Relaxed surfaces of SrLiAl2N3 (C2/m)

Miller indices refer to the conventional cell with roughly a = 5.7 Å, b = 10.2 Å, c = 6.1 Å, beta = 95.7°. A slab's termination, or an adsorbate's site, needn't be the most stable one. Unless it was free, the lattice is the bulk crystal's, which may come from another functional.

A (110) slab (12 Al, 6 Li, 18 N and 6 Sr atoms), relaxed in r2SCAN:
42
Lattice="5.6995 0 0 0.3285 6.1881 0 0 0 28.7178" pbc="T T F"
N 5.515 3.241 7.808
Sr 3.961 5.364 7.795
Li 1.107 1.673 7.889
N 1.503 5.98 8.505
Al 4.277 2.506 8.832
Al 1.047 4.167 8.891
N 2.633 3.184 9.231
Al 0.24 0.16 10.115
N 4.304 1.158 10.084
N 5.88 4.531 10.543
Al 2.692 2.034 10.791
Sr 3.515 5.124 11.022
Li 5.622 2.622 11.133
N 1.264 1.003 11.469
N 2.961 2.836 12.504
Sr 1.043 4.952 12.836
Li 4.393 1.235 12.886
Al 1.516 1.804 13.219
N 4.391 5.526 13.328
Al 4.057 3.699 13.77
N 5.656 2.686 13.92
N 1.624 0.713 14.798
Al 3.551 5.888 14.948
N 3.217 4.06 15.389
Al 5.764 1.594 15.499
Li 2.887 2.163 15.832
Sr 0.866 4.635 15.882
N 4.318 0.562 16.214
N 0.317 2.396 17.249
Li 1.658 0.777 17.585
Sr 4.093 4.462 17.696
Al 4.588 1.365 17.927
N 1.729 5.055 18.175
N 2.976 2.24 18.634
Al 1.34 3.239 18.603
N 4.647 0.214 19.487
Al 0.862 5.42 19.827
Al 3.003 0.893 19.886
N 0.406 3.607 20.213
Li 0.473 1.725 20.829
N 1.765 0.158 20.91
Sr 3.647 4.223 20.923

A (11-2) slab (16 Al, 8 Li, 24 N and 8 Sr atoms), relaxed in r2SCAN:
56
Lattice="5.6995 0 0 0.7458 10.9227 0 0 0 25.6566" pbc="T T F"
Li 4.831 3.061 7.907
Sr 0.556 7.949 8.179
N 2.603 4.436 8.426
Al 3.558 5.964 8.411
N 2.935 7.609 8.422
Sr 3.479 9.974 8.398
Al 2.306 2.653 8.462
N 3.669 1.53 8.573
N 1.129 10.314 8.829
N 5.226 5.654 9.062
N 0.639 2.675 9.209
Al 5.341 1.023 9.332
Al 1.01 4.613 9.449
Li 4.056 3.941 9.951
Li 2.453 7.286 10.525
Al 1.01 9.86 10.692
Al 5.355 6.466 10.825
N 5.7 8.309 10.952
Sr 2.817 1.067 11.088
N 5.179 0.545 11.195
N 1.143 5.325 11.208
N 3.625 3.398 11.71
N 2.58 9.546 11.765
Sr 0.322 2.709 11.947
N 3.848 6.592 11.977
Al 2.78 5.018 12.124
Al 4.156 8.523 12.092
Li 1.244 8.053 12.595
Li 5.619 10.814 13.061
Al 3.337 2.926 13.532
Al 2.706 10.344 13.565
N 2.269 1.352 13.68
Sr 5.795 5.235 13.709
N 2.492 4.545 13.947
N 4.283 9.32 13.892
N 4.973 2.619 14.448
N 0.937 7.399 14.462
Sr 3.3 6.877 14.568
N 1.162 10.558 14.705
Al 0.762 1.477 14.832
Al 5.852 9.006 14.964
Li 3.664 0.658 15.132
Li 2.061 4.002 15.705
Al 5.107 3.331 16.208
Al 0.776 6.921 16.324
N 5.477 5.269 16.447
N 0.89 2.289 16.594
N 5.733 8.552 16.828
N 2.448 6.414 17.084
N 3.182 0.335 17.234
Al 2.558 1.98 17.246
N 3.514 3.507 17.231
Al 3.81 5.291 17.195
Sr 3.384 8.892 17.259
Sr 6.307 10.918 17.477
Li 1.285 4.883 17.75

A (021) slab (12 Al, 6 Li, 18 N and 6 Sr atoms), relaxed in r2SCAN:
42
Lattice="5.4869 0 0 -2.0609 7.9305 0 0 0 26.3055" pbc="T T F"
Li -0.872 5.305 7.677
Sr 0.097 1.647 7.772
N -1.055 7.241 7.938
N 4.033 3.599 8.699
Al 2.3 4.098 8.79
N 1.659 5.729 9.171
Al 3.112 7.015 9.23
Al 0.339 7.187 9.188
N 3.884 0.479 9.453
N 1.528 2.648 9.622
Al 3.328 2.165 9.919
N -1.042 6.943 10.632
Sr -0.047 4.334 10.653
Li 0.807 1.171 10.818
Li 3.977 0.27 11.552
N 3.803 2.459 11.773
Sr 2.723 5.14 11.79
Al -0.531 7.181 12.412
N 1.241 6.79 12.766
N 0.993 0.981 12.993
Al 2.402 2.286 13.115
Al -0.341 2.371 13.191
N 1.068 3.676 13.312
N -1.241 5.798 13.539
Al 0.531 5.407 13.894
N 3.745 2.199 14.533
Sr 2.763 7.448 14.516
Li 3.57 4.388 14.754
Li 1.254 3.487 15.487
Sr 2.108 0.324 15.653
N 1.042 5.646 15.674
Al 4.22 2.493 16.387
N 0.533 2.01 16.683
N 3.664 4.179 16.852
Al -0.339 5.401 17.118
Al 2.375 5.573 17.076
N -1.659 6.859 17.134
Al 5.248 0.56 17.516
N 3.515 1.058 17.606
N 1.055 5.347 18.367
Sr 1.964 3.011 18.534
Li 0.872 7.283 18.628

A (001) slab (16 Al, 8 Li, 24 N and 8 Sr atoms), relaxed in r2SCAN:
56
Lattice="5.4869 0 0 0 9.9915 0 0 0 27.7182" pbc="T T F"
N 4.793 0 7.743
Sr 0.069 2.78 7.831
Sr 0.069 7.211 7.831
N 1.363 4.996 8.323
Li 3.127 0 8.556
Al 0.362 0 9.141
Al 2.995 4.996 9.08
N 3.849 3.5 9.803
N 3.849 6.491 9.803
N 1.046 1.528 9.856
N 1.046 8.464 9.856
Li 0.519 4.996 10.152
Al 2.414 2.546 10.714
Al 2.414 7.445 10.714
Al 5.135 2.447 10.851
Al 5.135 7.545 10.851
Li 1.603 0 11.402
Li 3.997 4.996 11.476
N 0.998 3.47 11.722
N 0.998 6.522 11.722
N 3.71 1.587 11.757
N 3.71 8.404 11.757
Al 4.281 0 12.633
Al 1.514 4.996 12.726
N 0.574 0 13.187
N 3.286 4.996 13.276
Sr 2.07 1.855 13.809
Sr 2.07 8.136 13.809
Sr 4.795 3.141 13.909
Sr 4.795 6.851 13.909
N 3.579 0 14.442
N 0.804 4.996 14.531
Al 5.351 0 14.992
Al 2.584 4.996 15.085
N 0.381 1.526 15.997
N 3.156 3.409 15.961
N 3.156 6.583 15.961
N 0.381 8.465 15.997
Li 2.869 0 16.242
Li 5.263 4.996 16.316
Al 1.73 2.549 16.867
Al 1.73 7.443 16.867
Al 4.452 2.45 17.004
Al 4.452 7.542 17.004
Li 0.859 0 17.567
N 3.017 1.495 17.915
N 0.332 3.468 17.862
N 0.332 6.524 17.862
N 3.017 8.496 17.915
Al 3.87 0 18.639
Al 1.016 4.996 18.577
Li 3.739 4.996 19.162
N 0.015 0 19.395
Sr 1.309 2.215 19.887
Sr 1.309 7.776 19.887
N 2.073 4.996 19.975
